MgHfAu2Si2 (P-6m2)

MgHfAu2Si2 was modelled from MgScAu2Si2 (P-6m2; itself a constructed crystal) by replacing Sc by Hf.

We optimised the atoms and lattice with plane-wave r2SCAN in our DFT code, keeping the symmetry. We then ran LDA (VASP) on the result. For comparison we relaxed it with PBEsol (our DFT code) and the machine-learned potential MACE-MPA-0.

Computing times, on virtual CPUs of a shared AMD EPYC server
Method | k-points | One run
r2SCAN (our DFT code) | 10×10×5 | 57 s on 1 CPU
r2SCAN (GPAW) | 10×10×5 | not given
PBEsol (our DFT code) | 10×10×5 | 31 s on 1 CPU
LDA (VASP) | 10×10×5 | not given
r2SCAN+D3(BJ)-ATM (our DFT code) | 10×10×5 | 39 s on 1 CPU
r2SCAN-L (VASP) | 10×10×5 | not given
HSE06 (our DFT code) | 10×10×5 | 76 s on 6 CPUs
MACE-MPA-0 | n/a | under 1 s on 1 CPU
One run is the wall time to compute the 6-atom cell from scratch, at fixed geometry with those k-points, plus any analysis of its bands, orbitals and charges, which differs between methods.

The density of states is a broadened average over interpolated bands, and can be 20% or more from the value at the Fermi level itself.

data_MgHfAu2Si2
_symmetry_space_group_name_H-M 'P-6m2'
_symmetry_Int_Tables_number 187
_cell_length_a 4.16
_cell_length_b 4.16
_cell_length_c 6.945
_cell_angle_alpha 90
_cell_angle_beta 90
_cell_angle_gamma 120
loop_
_atom_site_label
_atom_site_fract_x
_atom_site_fract_y
_atom_site_fract_z
Mg1 0 0 0.5
Si1 0.6667 0.3333 0.1969
Hf1 0 0 0
Au1 0.3333 0.6667 0.2871

Formation energy (eV/atom): r2SCAN gives −0.500, PBEsol gives −0.539, MACE-MPA-0 gives −0.473
Volume per atom (Å³): r2SCAN gives 17.34, PBEsol gives 17.05, MACE-MPA-0 gives 17.48
Bulk modulus (GPa): PBEsol gives 128, MACE-MPA-0 gives 107
Density of states at E_F (states/eV per atom): r2SCAN gives 0.21, PBEsol gives 0.27, LDA gives 0.29
Shear modulus (GPa): PBEsol gives 69, MACE-MPA-0 gives 50
Debye temperature from elasticity (K): PBEsol gives 329, MACE-MPA-0 gives 281
Highest phonon at Γ (cm⁻¹): PBEsol gives 336, MACE-MPA-0 gives 288

It has no band gap in r2SCAN, and the states at the Fermi level are mainly Hf d.

At 0 K, PBEsol finds no imaginary vibration at the zone centre.